Relaxed structures: Fm-3m MgSe(100) on I41/a BaWO4(001)

2 cells of MgSe(100) on 1 of BaWO4(001), with [010] along [100]; the film is strained by +2.9% and +2.9% in the plane and −1.4% along its normal. The learned potential PET-MAD placed the film on the substrate, for up to three pairs of terminations. DFT then relaxed up to 6 Å on each side of the interface, with the rest of the substrate held and the rest of the film rigid, and the same atoms of each slab alone.

The interface (6 Ba, 14 Mg, 24 O, 14 Se and 6 W atoms), relaxed in r2SCAN+rVV10:
64
Lattice="5.609 0 0 0 5.609 0 0 0 50.4" pbc="T T F"
O 4.385 2.014 7.332
O 1.208 3.602 7.332
W 5.605 2.802 8.337
Ba 2.805 5.607 8.252
O 0.81 1.493 9.271
O 4.795 4.106 9.282
O 3.533 1.507 10.407
O 2.076 4.098 10.406
Ba 0.001 0 11.394
W 2.805 2.803 11.395
O 1.509 2.088 12.393
O 4.1 3.521 12.393
O 4.1 0.717 13.533
O 1.509 4.892 13.533
W 2.804 0 14.533
Ba 0 2.804 14.533
O 2.088 1.295 15.533
O 3.521 4.314 15.533
O 4.892 1.295 16.673
O 0.717 4.314 16.673
W 0 0 17.673
Ba 2.804 2.804 17.673
O 1.295 0.717 18.673
O 4.314 4.892 18.673
O 4.314 2.088 19.813
O 1.295 3.521 19.813
Ba 2.804 0 20.815
W 0 2.805 20.811
O 0.73 1.501 21.788
O 4.881 4.109 21.787
O 3.637 1.62 22.929
O 1.974 3.992 22.933
Ba 0 0 23.936
W 2.806 2.804 23.963
O 1.612 1.849 24.897
O 4.005 3.753 24.897
Se 4.264 1.272 26.842
Se 1.354 4.33 26.841
Mg 1.461 1.526 26.936
Mg 4.158 4.075 26.936
Mg 4.233 1.347 29.535
Mg 1.386 4.255 29.535
Se 1.423 1.437 29.571
Se 4.196 4.164 29.571
Mg 1.407 1.398 32.245
Se 4.212 1.398 32.245
Se 1.407 4.203 32.245
Mg 4.212 4.203 32.245
Se 1.407 1.398 34.932
Mg 4.212 1.398 34.932
Mg 1.407 4.203 34.932
Se 4.212 4.203 34.932
Mg 1.407 1.398 37.62
Se 4.212 1.398 37.62
Se 1.407 4.203 37.62
Mg 4.212 4.203 37.62
Se 1.408 1.395 40.27
Se 4.212 4.2 40.27
Mg 4.221 1.403 40.362
Mg 1.416 4.207 40.362
Mg 1.414 1.404 42.865
Mg 4.218 4.208 42.865
Se 4.214 1.397 43.064
Se 1.41 4.201 43.064

The strained slab of Fm-3m MgSe(100) alone (14 Mg and 14 Se atoms), relaxed in r2SCAN+rVV10:
28
Lattice="5.609 0 0 0 5.609 0 0 0 30.24" pbc="T T F"
Se 4.211 1.397 6.989
Se 1.406 4.202 6.989
Mg 1.408 1.401 7.187
Mg 4.213 4.206 7.187
Mg 4.215 1.399 9.692
Mg 1.411 4.204 9.692
Se 1.407 1.395 9.782
Se 4.212 4.2 9.782
Mg 1.407 1.398 12.433
Se 4.211 1.398 12.433
Se 1.407 4.203 12.433
Mg 4.211 4.203 12.433
Se 1.407 1.398 15.12
Mg 4.211 1.398 15.12
Mg 1.407 4.203 15.12
Se 4.211 4.203 15.12
Mg 1.407 1.398 17.807
Se 4.211 1.398 17.807
Se 1.407 4.203 17.807
Mg 4.211 4.203 17.807
Se 1.407 1.395 20.458
Mg 4.22 1.403 20.549
Mg 1.416 4.207 20.549
Se 4.212 4.2 20.458
Mg 1.413 1.404 23.053
Mg 4.218 4.208 23.053
Se 4.214 1.397 23.252
Se 1.409 4.201 23.252
